Relaxed point defects in BiInTe (Pnma)

Each is one defect in a periodic cell, named by the atoms that it adds and removes. Nearby atoms may have rearranged, and its site needn't be the most stable one. Unless it was free, the lattice is the bulk crystal's, which may come from another functional.

One interstitial Te atom (Bi16In16Te17, charge +2), relaxed in r2SCAN+rVV10:
49
Lattice="0 8.8286 -5.3926 0 -8.8286 -5.3926 -17.417 0 0" pbc="T T T"
Bi -16.829 1.125 -9.965
In -11.636 -1.293 -8.857
Te -7.807 1.309 -8.928
Te -2.815 1.184 -8.401
Te -2.813 -3.279 -8.308
Te -14.394 -1.197 -8.156
Te -14.317 3.267 -8.135
In -5.525 -3.238 -7.567
Bi -9.015 3.684 -7.556
Bi -9.12 -5.377 -7.41
In -5.412 1.261 -7.444
Bi -9.474 -2.152 -7.028
Bi -0.506 3.322 -6.451
Bi -0.479 -5.515 -6.428
Bi -0.485 -1.088 -6.42
In -14.643 1.045 -6.388
In -14.626 -3.354 -6.222
Bi -9.148 0.802 -6.195
In -14.479 5.431 -6.219
Te -5.538 -1.007 -5.746
Te -5.656 3.429 -5.651
Te -5.65 -5.351 -5.616
Te -11.703 5.405 -5.478
Te -5.601 7.81 -5.513
Te -11.58 -7.836 -5.268
Te -11.984 -3.364 -5.22
Te -11.988 1.007 -5.156
In -2.892 -5.405 -4.836
In -2.865 -1.059 -4.81
In -2.897 3.406 -4.824
In -2.832 7.736 -4.798
Bi -16.951 -3.306 -4.555
Bi -16.883 1.13 -4.584
Bi -16.851 5.474 -4.578
Bi -7.824 5.555 -3.923
Bi -8.036 -2.783 -3.842
In -11.583 -5.602 -3.482
In -11.61 3.337 -3.474
In -11.814 -1.233 -3.342
Bi -8.05 0.895 -3.295
Te -2.902 1.177 -2.972
Te -2.928 -3.242 -2.919
Te -14.492 -1.108 -2.572
Te -14.308 3.247 -2.627
In -5.652 -3.121 -2.135
In -5.485 1.194 -1.925
Bi -9.46 -1.238 -1.651
Bi -0.432 -1.097 -1.003
In -14.354 1.081 -0.699

One interstitial Te atom (Bi16In16Te17, charge -2), relaxed in r2SCAN+rVV10:
49
Lattice="0 8.8286 -5.3926 0 -8.8286 -5.3926 -17.417 0 0" pbc="T T T"
In -2.901 -1.078 -10.031
Bi -17.007 1.101 -9.794
In -11.694 -1.064 -8.877
Bi -8.232 1.022 -8.607
Te -2.918 -3.288 -8.15
Te -2.989 1.129 -8.141
Te -14.452 -1.137 -7.991
Te -14.495 3.283 -7.996
In -5.673 -3.267 -7.404
In -5.747 5.534 -7.251
In -5.676 1.109 -7.202
Bi -9.435 -1.248 -6.963
Bi -9.462 3.336 -7.013
Bi -0.527 -5.515 -6.262
Bi -0.495 -1.115 -6.295
Bi -0.51 3.304 -6.28
In -14.48 1.061 -6.142
In -14.485 5.508 -6.141
In -14.581 -7.815 -5.974
In -14.554 -3.288 -6.026
Te -8.848 -5.915 -5.731
Te -5.659 -5.529 -5.62
Te -5.622 7.831 -5.452
Te -11.801 -7.636 -5.408
Te -11.789 -3.428 -5.368
Te -5.526 -1.182 -5.412
Te -5.621 3.331 -5.344
Te -11.805 1.14 -5.188
Te -11.821 5.42 -5.172
In -2.966 -5.482 -4.686
In -2.819 -1.124 -4.567
In -2.862 3.326 -4.6
Bi -16.851 1.085 -4.471
Bi -16.862 5.515 -4.47
Bi -16.951 -3.316 -4.41
Bi -7.953 0.653 -3.889
Bi -7.964 5.988 -3.746
In -11.696 -1.179 -3.465
In -11.751 -5.553 -3.417
Bi -8.224 -3.346 -3.424
Bi -9.24 3.304 -3.085
In -12.135 3.251 -3.038
Te -3.005 -3.328 -2.691
Te -2.912 1.117 -2.733
Te -14.448 -1.121 -2.597
Te -14.891 3.28 -2.445
In -5.7 1.084 -2.083
Bi -9.325 -1.028 -1.727
Bi -0.519 -1.096 -0.896

One interstitial Te atom (Bi16In16Te17, charge -4), relaxed in r2SCAN+rVV10:
49
Lattice="0 8.8286 -5.3926 0 -8.8286 -5.3926 -17.417 0 0" pbc="T T T"
Bi -17.029 1.135 -9.816
In -11.793 -0.951 -8.828
In -11.739 3.322 -8.706
Bi -8.21 1.131 -8.574
Te -2.806 -3.245 -8.229
Te -3.004 1.191 -8.205
In -5.754 -3.296 -8.026
Te -14.55 -1.117 -7.959
Te -14.464 3.304 -7.908
In -5.788 5.549 -7.157
In -5.652 1.088 -7.109
Bi -9.488 -1.124 -6.992
Bi -9.437 3.305 -6.881
Bi -0.513 -5.474 -6.292
Bi -0.491 -1.105 -6.271
Bi -0.465 3.347 -6.221
In -14.461 1.073 -6.068
Te -8.736 -6.467 -6.007
In -14.481 -3.297 -6.032
In -14.565 -7.705 -5.943
Te -5.684 -5.473 -5.876
In -14.473 5.512 -5.808
Te -5.471 -1.371 -5.622
Te -11.76 -7.549 -5.4
Te -11.699 -3.367 -5.282
Te -5.713 7.831 -5.349
Te -5.671 3.364 -5.218
Te -11.838 1.129 -5.061
Te -11.682 5.522 -5.079
In -3.043 -5.411 -4.776
In -2.91 7.802 -4.774
In -2.854 -1.144 -4.589
In -2.866 3.322 -4.612
Bi -16.899 -3.303 -4.406
Bi -16.853 1.093 -4.432
Bi -17.058 5.527 -4.282
Bi -7.883 0.334 -4.048
Bi -8.443 6.143 -3.96
Bi -8.233 -3.436 -3.356
Bi -9.031 3.174 -3.38
In -11.783 -1.156 -3.283
In -11.903 3.303 -2.795
Te -3.054 -3.322 -2.664
Te -2.912 1.086 -2.747
Te -14.54 -1.103 -2.45
Te -14.782 3.328 -2.486
In -5.75 1.004 -2.119
Bi -9.269 -1.069 -1.718
Bi -0.397 -1.144 -0.877

One interstitial Te atom (Bi16In16Te17, charge +1, atomic moments summing to 0.6 μB), loosely relaxed in r2SCAN+rVV10:
49
Lattice="0 8.8286 -5.3926 0 -8.8286 -5.3926 -17.417 0 0" pbc="T T T"
Bi -16.821 1.126 -9.956
Te -7.756 1.419 -9.071
In -11.642 -1.303 -8.884
Te -2.791 1.194 -8.36
Te -2.839 -3.288 -8.301
Te -14.401 -1.176 -8.16
Te -14.336 3.225 -8.117
In -5.567 -3.245 -7.57
Bi -9.031 3.699 -7.555
In -5.435 1.25 -7.494
Bi -9.119 -5.422 -7.403
Bi -9.517 -2.182 -7.068
Bi -9.043 0.748 -6.459
Bi -0.485 -5.508 -6.42
Bi -0.514 -1.078 -6.415
Bi -0.507 3.319 -6.427
In -14.583 1.024 -6.326
In -14.621 -3.339 -6.248
In -14.478 5.411 -6.229
Te -5.569 -0.99 -5.785
Te -5.617 -5.324 -5.6
Te -5.652 3.377 -5.647
Te -11.709 5.385 -5.493
Te -5.58 7.815 -5.477
Te -11.577 -7.826 -5.26
Te -12.014 -3.334 -5.174
Te -11.934 0.995 -5.164
In -2.877 -5.407 -4.805
In -2.899 -1.038 -4.786
In -2.898 3.373 -4.798
In -2.82 7.75 -4.753
Bi -16.941 -3.29 -4.562
Bi -16.873 1.117 -4.582
Bi -16.845 5.481 -4.569
Bi -7.869 5.504 -3.924
Bi -8.013 -2.752 -3.776
In -11.6 -5.586 -3.473
In -11.593 3.318 -3.506
Bi -8.09 0.885 -3.375
In -11.755 -1.192 -3.303
Te -2.956 -3.231 -2.906
Te -2.947 1.17 -2.917
Te -14.462 -1.121 -2.566
Te -14.295 3.252 -2.623
In -5.664 -3.135 -2.057
In -5.59 1.2 -1.933
Bi -9.402 -1.176 -1.587
Bi -0.44 -1.095 -0.996
In -14.355 1.074 -0.713

One interstitial Te atom (Bi16In16Te17, charge -1, atomic moments summing to 0.6 μB), relaxed in r2SCAN+rVV10:
49
Lattice="0 8.8286 -5.3926 0 -8.8286 -5.3926 -17.417 0 0" pbc="T T T"
In -2.986 -1.073 -10.057
Bi -17.016 1.111 -9.808
In -11.721 -1.087 -8.865
In -11.695 3.287 -8.666
Bi -8.25 1.1 -8.329
Te -2.95 1.161 -8.224
Te -2.991 -3.251 -8.148
Te -14.444 -1.163 -7.985
Te -14.486 3.293 -8.02
In -5.722 -3.286 -7.346
In -5.744 5.555 -7.299
In -5.573 1.104 -7.198
Bi -9.468 -1.342 -7.003
Bi -9.426 3.441 -6.815
Bi -0.458 -5.503 -6.29
Bi -0.53 -1.097 -6.27
Bi -0.561 3.312 -6.261
In -14.552 1.067 -6.177
In -14.61 5.542 -6.201
In -14.463 -3.295 -6.021
In -14.552 -7.808 -5.931
Te -8.758 -6.489 -5.632
Te -5.679 -5.554 -5.589
Te -5.71 7.854 -5.505
Te -5.524 -1.169 -5.399
Te -5.622 3.359 -5.393
Te -11.795 -7.646 -5.269
Te -11.839 1.057 -5.309
Te -11.909 5.531 -5.314
Te -11.725 -3.421 -5.249
In -2.946 -5.424 -4.773
In -2.89 3.338 -4.56
In -2.817 -1.119 -4.504
Bi -16.874 1.107 -4.458
Bi -16.887 -3.299 -4.436
Bi -16.913 5.518 -4.447
Bi -7.964 0.774 -4.031
Bi -7.967 5.927 -3.77
Bi -8.213 -3.426 -3.449
In -11.699 -1.15 -3.419
In -12.07 3.28 -3.444
Bi -9.233 3.304 -2.897
Te -2.998 -3.341 -2.688
Te -2.951 1.13 -2.701
Te -14.448 -1.061 -2.615
Te -14.687 3.281 -2.436
In -5.764 1.128 -2.123
Bi -9.225 -0.999 -1.872
Bi -0.574 -1.098 -0.873

In in place of one Bi atom (Bi15In17Te16, charge +2), relaxed in r2SCAN+rVV10:
48
Lattice="0 8.8286 -5.3926 0 -8.8286 -5.3926 -17.417 0 0" pbc="T T T"
In -3.007 -1.116 -9.893
Bi -8.162 1.125 -8.978
In -11.682 -1.117 -8.932
Te -3.005 -3.349 -8.067
Te -14.474 -1.013 -8.12
Te -3.026 1.07 -8.006
Te -14.344 3.221 -8.001
In -5.819 1.107 -7.251
Bi -9.299 -5.473 -7.197
In -5.766 -3.301 -7.247
Bi -9.312 -1.101 -7.221
Bi -9.304 3.344 -7.218
In -5.85 5.597 -7.16
In -14.497 -3.294 -6.283
Bi -0.602 3.196 -6.285
Bi -0.609 -1.144 -6.245
In -14.536 5.546 -6.221
Bi -0.634 -5.635 -6.098
In -14.441 1.035 -6.068
Te -11.755 -3.307 -5.457
Te -11.478 -7.763 -5.424
Te -5.725 -1.103 -5.394
Te -11.691 1.101 -5.36
Te -5.713 3.329 -5.412
Te -11.8 5.516 -5.417
Te -5.634 -5.461 -5.314
Te -5.723 7.793 -5.328
In -3.005 -1.03 -4.606
In -2.986 3.332 -4.604
Bi -16.946 5.522 -4.602
In -16.108 -7.181 -4.471
Bi -16.799 -3.328 -4.499
Bi -16.868 1.054 -4.451
In -2.939 -5.538 -4.41
In -11.599 -5.525 -3.624
Bi -8.106 -3.293 -3.601
In -11.577 -1.147 -3.554
Bi -8.115 5.528 -3.586
Bi -8.115 1.129 -3.522
In -11.642 3.337 -3.533
Te -14.341 -1.176 -2.779
Te -3.072 1.152 -2.744
Te -14.386 3.318 -2.716
Te -3.02 -3.185 -2.624
Bi -9.27 -1.12 -1.796
In -5.775 1.175 -1.808
Bi -0.934 -1.441 -1.136
In -14.153 0.998 -0.953

In in place of one Bi atom (Bi15In17Te16, charge -2), loosely relaxed in r2SCAN+rVV10:
48
Lattice="0 8.8286 -5.3926 0 -8.8286 -5.3926 -17.417 0 0" pbc="T T T"
In -2.881 -1.114 -10.052
In -17.271 1.071 -9.136
Bi -8.195 1.111 -9.019
In -11.656 -1.07 -8.938
Te -2.99 -3.319 -8.154
Te -3.138 1.107 -8.166
Te -14.39 -1.09 -8.07
Te -14.39 3.303 -8.063
In -5.727 -3.297 -7.37
In -5.729 5.534 -7.369
In -5.845 1.118 -7.325
Bi -9.253 -5.511 -7.22
Bi -9.304 -1.112 -7.229
Bi -9.312 3.326 -7.232
Bi -0.486 -1.051 -6.329
Bi -0.498 3.293 -6.316
In -14.464 -3.316 -6.201
In -14.437 1.107 -6.193
In -14.461 5.529 -6.208
Bi -0.344 -5.701 -6.047
In -14.83 -7.723 -5.891
Te -5.658 -5.503 -5.508
Te -5.659 -1.112 -5.481
Te -5.66 3.343 -5.483
Te -5.658 7.736 -5.507
Te -11.758 -7.731 -5.402
Te -11.715 -3.307 -5.355
Te -11.699 1.101 -5.308
Te -11.714 5.506 -5.349
In -2.88 -5.497 -4.653
In -2.888 -1.112 -4.665
In -2.896 3.332 -4.661
Bi -16.812 -3.295 -4.489
Bi -16.8 1.115 -4.488
Bi -16.813 5.522 -4.499
In -11.66 -5.564 -3.553
Bi -8.124 -3.31 -3.62
Bi -8.137 1.11 -3.616
Bi -8.124 5.529 -3.618
In -11.66 -1.123 -3.448
In -11.667 3.316 -3.445
Te -2.992 -3.293 -2.759
Te -3.016 1.11 -2.816
Te -14.345 -1.09 -2.626
Te -14.353 3.308 -2.622
In -5.735 1.119 -1.976
Bi -9.251 -1.106 -1.827
Bi -0.368 -0.914 -0.696

In in place of one Bi atom (Bi15In17Te16, charge -4), loosely relaxed in r2SCAN+rVV10:
48
Lattice="0 8.8286 -5.3926 0 -8.8286 -5.3926 -17.417 0 0" pbc="T T T"
In -17.329 1.015 -9.167
Bi -8.295 1.094 -9.038
In -11.681 -1.1 -8.679
Te -2.964 -3.287 -8.141
Te -3.098 1.075 -8.1
Te -14.433 3.29 -8.096
Te -14.541 -1.068 -8.013
In -5.728 -3.297 -7.397
In -5.866 1.147 -7.443
In -5.733 5.533 -7.363
Bi -9.302 -5.512 -7.217
Bi -9.37 3.335 -7.24
Bi -9.103 -1.109 -7.134
Bi -0.242 -1 -6.552
Bi -0.565 3.32 -6.318
In -14.478 -3.332 -6.177
In -14.437 5.505 -6.231
In -14.43 1.145 -6.119
Bi -0.412 -5.694 -6.012
In -14.744 -7.743 -5.8
Te -5.653 -5.508 -5.516
Te -5.855 -1.093 -5.547
Te -5.701 3.34 -5.479
Te -5.702 7.756 -5.504
Te -11.662 -7.767 -5.359
Te -11.711 -3.289 -5.388
Te -11.648 1.074 -5.325
Te -11.712 5.511 -5.342
In -2.919 -1.132 -5.029
In -2.867 7.724 -4.754
In -2.905 -5.505 -4.554
In -2.944 3.336 -4.616
Bi -16.874 -3.255 -4.526
Bi -16.885 1.1 -4.526
Bi -16.808 5.538 -4.53
In -11.698 -5.554 -3.598
Bi -8.133 -3.312 -3.626
Bi -8.165 1.104 -3.606
Bi -8.156 5.537 -3.613
In -11.692 3.304 -3.489
In -11.659 -1.135 -3.377
Te -3.006 1.057 -2.882
Te -3.024 -3.248 -2.793
Te -14.384 -1.074 -2.617
Te -14.37 3.287 -2.605
In -5.707 1.13 -2.026
Bi -9.188 -1.117 -1.793
Bi -0.292 -0.924 -0.781

In in place of one Bi atom (Bi15In17Te16, charge -1, atomic moments summing to 0.6 μB), relaxed in r2SCAN+rVV10:
48
Lattice="0 8.8286 -5.3926 0 -8.8286 -5.3926 -17.417 0 0" pbc="T T T"
In -2.939 -1.106 -9.976
In -16.978 1.119 -9.748
Bi -8.159 1.11 -8.976
In -11.654 -1.085 -8.947
Te -3.02 -3.302 -8.116
Te -14.394 -1.101 -8.083
Te -3.094 1.12 -8.133
Te -14.391 3.281 -8.075
In -5.752 -3.286 -7.308
In -5.8 1.126 -7.286
In -5.756 5.538 -7.306
Bi -9.279 -5.502 -7.231
Bi -9.31 -1.106 -7.216
Bi -9.307 3.319 -7.213
Bi -0.552 -1.069 -6.27
Bi -0.546 3.281 -6.276
Bi -0.546 -5.515 -6.151
In -14.459 -3.321 -6.233
In -14.464 1.084 -6.226
In -14.451 5.51 -6.235
In -14.545 -7.738 -5.952
Te -5.667 -5.503 -5.461
Te -5.663 7.744 -5.457
Te -11.631 -7.729 -5.397
Te -11.724 -3.322 -5.371
Te -5.655 -1.094 -5.439
Te -5.65 3.338 -5.438
Te -11.721 5.509 -5.371
Te -11.735 1.093 -5.347
In -2.946 -5.479 -4.575
In -2.919 -1.08 -4.585
In -2.911 3.333 -4.586
Bi -16.794 -3.26 -4.49
Bi -16.794 1.105 -4.487
Bi -16.783 5.467 -4.492
Bi -8.124 -3.319 -3.601
Bi -8.12 1.108 -3.591
Bi -8.123 5.539 -3.603
In -11.655 -5.551 -3.545
In -11.667 -1.127 -3.498
In -11.674 3.308 -3.497
Te -3.027 -3.282 -2.725
Te -3.011 1.124 -2.737
Te -14.35 -1.099 -2.625
Te -14.357 3.287 -2.62
In -5.74 1.122 -1.918
Bi -9.278 -1.115 -1.837
Bi -0.528 -1.093 -0.747

In in place of one Te atom (Bi16In17Te15, charge +1), loosely relaxed in r2SCAN+rVV10:
48
Lattice="0 8.8286 -5.3926 0 -8.8286 -5.3926 -17.417 0 0" pbc="T T T"
In -2.925 -1.106 -10.053
Bi -16.812 1.196 -9.86
Bi -8.004 0.862 -8.969
In -11.503 -1.257 -8.663
Te -3.01 -3.311 -8.156
Te -14.293 -0.919 -8.22
Te -3.003 1.099 -8.166
Te -14.541 3.533 -7.886
Bi -9.683 3.108 -7.656
In -5.831 5.442 -7.449
Bi -9.394 -5.812 -7.164
In -5.691 -3.369 -7.243
In -5.671 1.093 -7.238
Bi -9.109 -1.243 -7.034
In -14.565 -3.131 -6.363
Bi -0.601 -1.032 -6.354
Bi -0.515 -5.442 -6.264
In -14.52 1.183 -6.218
Bi -0.55 3.352 -6.243
In -14.391 5.688 -5.952
In -14.152 -7.325 -5.783
Te -11.849 -3.228 -5.466
Te -5.725 3.323 -5.481
Te -5.703 7.615 -5.496
Te -5.676 -5.599 -5.425
Te -5.63 -1.138 -5.414
Te -11.794 1.119 -5.383
Te -11.628 5.47 -5.251
In -10.752 -7.994 -5.183
In -2.905 -5.499 -4.602
In -2.893 -1.088 -4.581
In -2.972 3.306 -4.622
Bi -16.822 -3.17 -4.535
Bi -16.857 1.098 -4.501
Bi -16.884 5.567 -4.43
In -12.183 -5.682 -4.035
Bi -8.233 -3.448 -3.756
Bi -8.1 1.023 -3.673
In -11.713 -1.088 -3.536
In -11.734 3.244 -3.468
Bi -8.13 5.361 -3.407
Te -3.048 -3.305 -2.739
Te -3.037 1.119 -2.724
Te -14.445 3.361 -2.642
Te -14.207 -0.809 -2.231
Bi -9.284 -1.2 -1.966
In -5.769 1.039 -1.923
Bi -0.476 -1.032 -0.879

In in place of one Te atom (Bi16In17Te15, charge +3), relaxed in r2SCAN+rVV10:
48
Lattice="0 8.8286 -5.3926 0 -8.8286 -5.3926 -17.417 0 0" pbc="T T T"
In -2.996 -1.156 -10.028
Bi -17.046 1.09 -9.803
In -11.683 -1.16 -8.825
Bi -7.908 1.102 -8.812
Te -2.922 1.112 -8.236
Te -3.022 -3.323 -8.12
Te -14.394 -1.12 -8.139
Te -14.39 3.271 -8.149
Bi -9.346 -5.616 -7.33
In -5.734 -3.303 -7.308
In -5.716 5.534 -7.3
Bi -9.275 -1.113 -7.188
In -5.49 1.107 -7.135
Bi -9.198 3.305 -7.131
Bi -0.573 -5.502 -6.283
Bi -0.604 -1.11 -6.32
In -14.566 1.079 -6.268
Bi -0.616 3.301 -6.315
In -14.467 -3.291 -6.179
In -14.509 5.457 -6.21
Te -5.767 -5.513 -5.446
Te -5.67 -1.129 -5.42
Te -11.826 1.089 -5.437
Te -5.668 3.346 -5.42
Te -11.757 5.537 -5.367
Te -5.759 7.729 -5.44
Te -11.727 -3.348 -5.31
In -10.374 -7.717 -5.162
In -2.998 -5.456 -4.658
In -2.918 -1.077 -4.571
In -2.919 3.292 -4.556
Bi -16.85 -3.274 -4.511
Bi -16.89 1.094 -4.544
Bi -16.861 5.455 -4.503
Bi -8.115 1.099 -3.741
In -11.728 3.265 -3.57
Bi -8.123 5.551 -3.565
Bi -8.109 -3.341 -3.548
In -11.721 -1.064 -3.54
In -11.652 -5.409 -3.304
Te -3.013 -3.295 -2.744
Te -3.058 1.101 -2.689
Te -14.407 -1.121 -2.618
Te -14.391 3.293 -2.59
Bi -9.327 -1.012 -1.921
In -5.809 1.107 -1.948
Bi -0.586 -1.14 -0.883
In -14.732 1.073 -0.801

In in place of one Te atom (Bi16In17Te15, charge -1), relaxed in r2SCAN+rVV10:
48
Lattice="0 8.8286 -5.3926 0 -8.8286 -5.3926 -17.417 0 0" pbc="T T T"
In -2.923 -1.099 -10.01
Bi -16.787 1.1 -9.958
In -11.448 -1.039 -8.966
Bi -8.141 1.098 -8.848
Te -2.996 -3.319 -8.149
Te -14.269 -1.12 -8.094
Te -2.954 1.114 -8.147
Te -14.28 3.301 -8.09
In -5.734 -3.342 -7.287
In -5.691 1.115 -7.315
In -5.733 5.57 -7.291
Bi -9.459 -5.659 -7.102
Bi -9.209 -1.187 -7.089
Bi -9.209 3.377 -7.096
Bi -0.56 -5.54 -6.322
Bi -0.508 -1.11 -6.303
In -14.458 1.088 -6.28
Bi -0.508 3.317 -6.302
In -14.429 -3.3 -6.207
In -14.43 5.473 -6.204
Te -5.616 -1.103 -5.464
Te -5.618 3.329 -5.464
In -11.695 -7.741 -5.371
Te -5.711 -5.51 -5.362
Te -5.709 7.728 -5.362
Te -11.707 -3.268 -5.328
Te -11.752 1.083 -5.347
Te -11.71 5.448 -5.331
In -2.924 -5.501 -4.616
In -2.892 -1.085 -4.63
In -2.895 3.305 -4.63
Bi -16.816 -3.345 -4.531
Bi -16.785 1.099 -4.533
Bi -16.81 5.54 -4.524
In -11.457 -5.616 -3.574
Bi -8.2 1.105 -3.563
Bi -8.178 -3.221 -3.47
In -11.772 -1.098 -3.485
In -11.766 3.268 -3.495
Bi -8.175 5.422 -3.468
Te -2.99 -3.288 -2.754
Te -14.503 -1.175 -2.714
Te -3.108 1.108 -2.745
Te -14.497 3.348 -2.712
In -5.845 1.111 -1.85
Bi -9.455 -0.973 -1.714
Bi -0.553 -1.087 -0.923
In -14.348 1.083 -0.872

Te in place of one In atom (Bi16In15Te17, charge +1), relaxed in r2SCAN+rVV10:
48
Lattice="0 8.8286 -5.3926 0 -8.8286 -5.3926 -17.417 0 0" pbc="T T T"
In -2.97 -1.085 -10.015
Bi -16.913 1.102 -9.923
Bi -8.172 1.103 -8.978
In -11.675 -1.131 -8.817
Te -3.043 -3.299 -8.166
Te -14.527 -1.236 -8.061
Te -3.013 1.12 -8.135
Te -14.512 3.402 -8.041
In -5.769 -3.296 -7.295
In -5.772 1.118 -7.33
In -5.76 5.533 -7.308
Bi -9.228 -5.505 -7.152
Bi -9.258 -1.119 -7.171
Bi -9.245 3.32 -7.167
Bi -0.594 -5.516 -6.313
Bi -0.557 -1.144 -6.284
Bi -0.582 3.354 -6.293
Te -14.36 1.098 -6.216
In -14.468 -3.426 -6.134
In -14.463 5.611 -6.132
Te -5.674 -5.546 -5.503
Te -5.701 -1.08 -5.452
Te -5.699 3.318 -5.458
Te -5.67 7.771 -5.507
Te -11.803 -7.739 -5.258
Te -11.753 -3.333 -5.296
Te -11.746 5.51 -5.308
Te -11.303 1.089 -5.23
In -2.97 -1.107 -4.669
In -2.976 3.354 -4.653
In -2.973 -5.511 -4.632
Bi -16.857 -3.367 -4.468
Bi -16.961 1.112 -4.526
Bi -16.855 5.57 -4.477
Bi -8.131 -3.303 -3.589
Bi -8.288 1.109 -3.634
Bi -8.132 5.515 -3.589
In -11.659 -5.53 -3.42
In -11.599 -1.144 -3.408
In -11.606 3.321 -3.413
Te -3.038 -3.296 -2.791
Te -2.928 1.118 -2.829
Te -14.366 -1.083 -2.667
Te -14.371 3.269 -2.668
In -5.728 1.115 -2.084
Bi -9.22 -1.118 -1.757
Bi -0.596 -1.1 -0.921
In -14.508 1.093 -0.776

Te in place of one In atom (Bi16In15Te17, charge -1), loosely relaxed in r2SCAN+rVV10:
48
Lattice="0 8.8286 -5.3926 0 -8.8286 -5.3926 -17.417 0 0" pbc="T T T"
In -2.961 -1.081 -10.106
Bi -16.829 1.117 -9.91
Bi -8.175 1.071 -9.001
In -11.637 -1.152 -8.858
In -11.738 3.188 -8.65
Te -14.375 -1.276 -8.357
Te -3.028 -3.271 -8.214
Te -3.04 1.108 -8.221
Te -14.425 3.1 -7.519
In -5.753 -3.3 -7.359
In -5.77 1.098 -7.382
In -5.768 5.519 -7.398
Bi -9.192 -5.506 -7.223
Bi -9.251 -1.15 -7.189
Bi -9.225 3.285 -7.183
Bi -0.53 -5.488 -6.31
In -14.461 -3.214 -6.261
Bi -0.486 -1.042 -6.254
Bi -0.673 3.336 -6.338
In -14.404 5.614 -5.896
Te -5.676 -5.543 -5.554
Te -5.664 7.733 -5.569
Te -5.754 -1.092 -5.486
Te -5.781 3.312 -5.514
Te -14.485 1.165 -5.414
Te -11.594 5.492 -5.386
Te -11.72 -7.71 -5.271
Te -11.314 1.057 -5.235
Te -11.822 -3.404 -5.115
In -2.997 -1.136 -4.782
In -2.964 -5.513 -4.71
In -3.062 3.383 -4.717
Bi -16.8 -3.293 -4.509
Bi -16.956 5.526 -4.547
Bi -17.265 1.215 -4.324
Bi -8.309 1.108 -3.741
Bi -8.177 -3.322 -3.628
Bi -8.119 5.531 -3.642
In -11.586 3.313 -3.457
In -11.601 -1.134 -3.379
Te -2.977 1.113 -2.932
Te -3.043 -3.307 -2.846
Te -14.36 -1.064 -2.618
Te -14.317 3.366 -2.593
In -5.764 1.101 -2.18
Bi -9.184 -1.091 -1.8
Bi -0.555 -1.061 -0.962
In -14.433 1.139 -0.765

Te in place of one In atom (Bi16In15Te17, charge -3), loosely relaxed in r2SCAN+rVV10:
48
Lattice="0 8.8286 -5.3926 0 -8.8286 -5.3926 -17.417 0 0" pbc="T T T"
In -2.954 -1.101 -10.068
Bi -16.713 1.076 -9.781
Bi -8.146 1.078 -9.036
In -11.632 -1.208 -8.908
Te -3.051 1.087 -8.181
Te -3.029 -3.23 -8.11
Te -14.287 -1.135 -8.1
Te -14.292 3.249 -8.098
In -5.733 5.476 -7.368
Bi -9.256 -5.539 -7.257
In -5.769 -3.282 -7.334
In -5.791 1.09 -7.344
Bi -9.253 -1.113 -7.224
Bi -9.247 3.26 -7.216
Bi -0.455 -5.516 -6.186
In -14.348 -3.273 -6.241
In -14.368 5.36 -6.212
Bi -0.275 -0.862 -5.94
Bi -0.36 3.053 -5.901
Te -5.678 -5.549 -5.56
Te -5.678 7.716 -5.565
Te -5.899 -1.102 -5.45
Te -5.857 3.296 -5.473
Te -11.622 -7.76 -5.358
Te -11.611 -3.292 -5.409
Te -15.154 1.002 -5.402
Te -11.621 5.412 -5.407
Te -11.657 1.062 -5.344
In -3.038 -1.201 -4.82
In -2.958 -5.548 -4.674
In -3.049 3.408 -4.719
Bi -16.629 -3.306 -4.417
Bi -16.659 5.457 -4.397
Bi -8.428 1.087 -3.81
Bi -8.122 -3.366 -3.635
Bi -0.056 1.084 -3.585
Bi -8.132 5.518 -3.632
In -11.633 -5.494 -3.504
In -11.638 -1.12 -3.52
In -11.633 3.235 -3.519
Te -3.191 1.09 -2.891
Te -3.007 -3.402 -2.763
Te -14.337 3.272 -2.572
Te -14.332 -1.181 -2.545
In -5.942 1.084 -2.176
Bi -9.248 -1.141 -1.881
Bi -0.449 -1.155 -0.802
In -14.356 1.053 -0.705
